Relaxed structures: CdSe0.5Te0.5/In0.5Ga0.5Sb on In0.5Ga0.5Sb(110)

Each layer is strained to the substrate's lattice, and an alloy is one quasirandom cell.

Bulk CdSe0.5Te0.5, strained in its (110) plane (16 Cd, 8 Se and 8 Te atoms), relaxed in r2SCAN+rVV10:
32
Lattice="8.935 0 0 0 12.636 0 0 0 8.9419" pbc="T T T"
Cd 4.366 0.01 1.017
Cd 0.005 6.201 1.02
Cd 0.097 0.118 1.113
Se 2.198 4.677 1.084
Se 6.738 4.682 1.079
Cd 4.465 6.088 1.112
Se 2.196 11.118 1.078
Te 6.734 11.12 1.08
Cd 2.23 9.592 3.25
Se 0.038 1.635 3.316
Te 4.435 1.64 3.318
Cd 6.804 3.16 3.25
Cd 2.135 3.266 3.349
Te 0.037 7.833 3.32
Te 4.429 7.835 3.317
Cd 6.702 9.478 3.352
Cd 0.006 0.231 5.591
Se 2.193 4.668 5.624
Te 6.737 4.676 5.621
Cd 4.363 6.195 5.591
Te 2.199 11.112 5.623
Te 6.737 11.118 5.627
Cd 4.465 0.124 5.694
Cd 0.101 6.31 5.69
Cd 2.227 3.16 7.831
Cd 6.805 9.364 7.827
Se 0.034 1.64 7.86
Se 4.432 1.65 7.865
Cd 6.705 3.053 7.923
Se 0.04 7.835 7.862
Te 4.433 7.841 7.859
Cd 2.135 9.478 7.923

Bulk In0.5Ga0.5Sb, strained in its (110) plane (8 Ga, 8 In and 16 Sb atoms), relaxed in r2SCAN+rVV10:
32
Lattice="8.935 0 0 0 12.636 0 0 0 8.9321" pbc="T T T"
Sb 6.699 4.623 1.01
Sb 2.333 11.057 1.017
Sb 2.232 4.739 1.119
In 4.505 6.365 1.082
In 8.894 6.366 1.077
Sb 6.603 10.956 1.119
Ga 4.503 12.574 1.082
In 8.903 12.592 1.084
Sb 4.469 1.366 3.347
Sb 8.829 8.002 3.348
In 2.274 3.111 3.39
In 6.664 3.109 3.384
Sb 4.572 7.896 3.45
In 2.267 9.522 3.382
Ga 6.666 9.521 3.384
Sb 0.002 1.476 3.456
Sb 2.34 4.855 5.585
Ga 4.506 6.374 5.621
In 8.9 6.367 5.619
Sb 6.699 11.057 5.585
Ga 4.498 12.583 5.612
Ga 8.901 12.592 5.618
Sb 6.597 4.738 5.687
Sb 2.232 11.157 5.681
Sb 8.835 1.582 7.711
Sb 4.47 8.005 7.717
Sb 4.565 1.472 7.813
In 2.268 3.112 7.778
Ga 6.663 3.102 7.777
Sb 0.003 8.111 7.813
Ga 2.268 9.538 7.78
Ga 6.671 9.53 7.785

A superlattice of the two layers (32 Cd, 16 Ga, 16 In, 32 Sb, 16 Se and 16 Te atoms), relaxed in r2SCAN:
128
Lattice="8.935 0 0 0 12.636 0 0 0 35.7479" pbc="T T T"
Se 6.708 4.582 0.945
Cd 4.479 6.159 0.906
Cd 8.915 6.182 0.951
Se 2.214 10.963 0.995
Te 6.708 10.957 1.042
Cd 4.373 12.556 0.977
Cd 0.078 0.006 1.064
Se 2.217 4.665 1.104
Cd 6.793 3.017 3.136
Cd 2.228 9.414 3.182
Se 0.038 1.502 3.292
Te 4.428 1.5 3.313
Cd 2.14 3.14 3.318
Te 4.426 7.667 3.291
Cd 6.7 9.288 3.322
Te 0.036 7.665 3.363
Te 6.735 4.513 5.537
Te 2.197 10.973 5.538
Cd 0.005 0.1 5.564
Se 2.189 4.513 5.61
Cd 4.363 6.032 5.569
Te 6.737 10.984 5.565
Cd 0.093 6.15 5.724
Cd 4.461 12.62 5.694
Se 0.031 1.491 7.836
Cd 2.229 3.005 7.812
Te 4.439 7.704 7.816
Cd 6.804 9.238 7.775
Cd 2.14 9.34 7.839
Se 4.434 1.494 7.872
Cd 6.703 2.907 7.853
Se 0.037 7.703 7.865
Se 2.197 10.969 9.947
Se 6.734 4.543 9.954
Se 2.204 4.55 9.986
Cd 4.472 5.966 10.023
Cd 0 6.065 9.966
Te 6.731 10.954 10.006
Cd 4.373 12.495 9.978
Cd 0.087 12.595 10.024
Cd 6.794 3.013 12.115
Cd 2.235 9.429 12.102
Se 0.039 1.504 12.204
Cd 2.149 3.125 12.231
Te 4.437 1.484 12.289
Te 0.039 7.676 12.276
Te 4.428 7.671 12.258
Cd 6.698 9.317 12.288
Te 2.198 10.979 14.448
Cd 0.007 0.086 14.464
Se 2.189 4.481 14.529
Te 6.735 4.492 14.509
Cd 4.362 5.997 14.524
Te 6.745 10.986 14.547
Cd 0.094 6.129 14.64
Cd 4.465 12.595 14.681
Se 0.012 7.8 16.734
Te 4.46 7.789 16.701
Se 0.02 1.484 16.761
Cd 2.249 3.014 16.782
Cd 2.148 9.417 16.797
Se 4.457 1.415 16.941
Cd 6.69 2.925 16.855
Cd 6.792 9.396 16.874
Sb 2.223 4.758 18.938
Sb 2.318 11.159 18.943
Ga 4.474 0.022 19.029
Sb 6.718 4.704 18.976
In 8.916 6.406 19.011
In 8.929 0.062 19.05
In 4.491 6.346 19.136
Sb 6.617 11.101 19.063
Sb 8.834 8.171 21.193
Sb 4.469 1.519 21.251
In 2.273 3.265 21.293
In 2.266 9.692 21.328
Ga 6.669 9.702 21.319
Sb 0 1.641 21.383
In 6.662 3.266 21.363
Sb 4.571 8.064 21.366
Ga 4.498 0.092 23.509
Ga 8.904 0.095 23.533
Sb 2.343 5.014 23.485
Ga 4.504 6.541 23.539
In 8.902 6.526 23.472
Sb 6.7 11.198 23.53
Sb 6.595 4.907 23.642
Sb 2.234 11.302 23.632
Sb 8.839 1.736 25.62
Sb 4.468 8.152 25.646
Sb 4.564 1.633 25.697
In 2.267 3.275 25.687
Ga 6.667 3.256 25.718
Sb 0.004 8.246 25.693
Ga 2.265 9.68 25.728
Ga 6.675 9.668 25.716
Ga 4.5 0.09 27.883
In 8.908 0.116 27.93
Sb 6.702 4.757 27.897
In 4.503 6.493 27.926
In 8.896 6.504 27.893
Sb 2.332 11.207 27.889
Sb 2.228 4.87 27.985
Sb 6.607 11.119 27.955
Sb 8.829 8.168 30.148
Sb 4.472 1.497 30.151
Ga 6.666 9.685 30.212
Sb 0.004 1.608 30.319
In 2.279 3.243 30.268
In 6.665 3.243 30.278
Sb 4.577 8.053 30.271
In 2.269 9.675 30.263
Ga 4.498 0.101 32.417
Sb 2.339 5.036 32.432
In 8.904 6.542 32.414
Sb 6.701 11.191 32.427
Ga 8.904 0.104 32.496
Ga 4.506 6.559 32.451
Sb 6.603 4.915 32.554
Sb 2.235 11.294 32.585
Ga 6.698 9.533 34.527
Sb 4.55 1.653 34.564
Sb 8.844 1.698 34.61
In 2.246 3.249 34.583
Ga 6.678 3.226 34.607
Sb 4.46 8.069 34.615
Ga 2.24 9.601 34.643
Sb 0.013 8.128 34.705
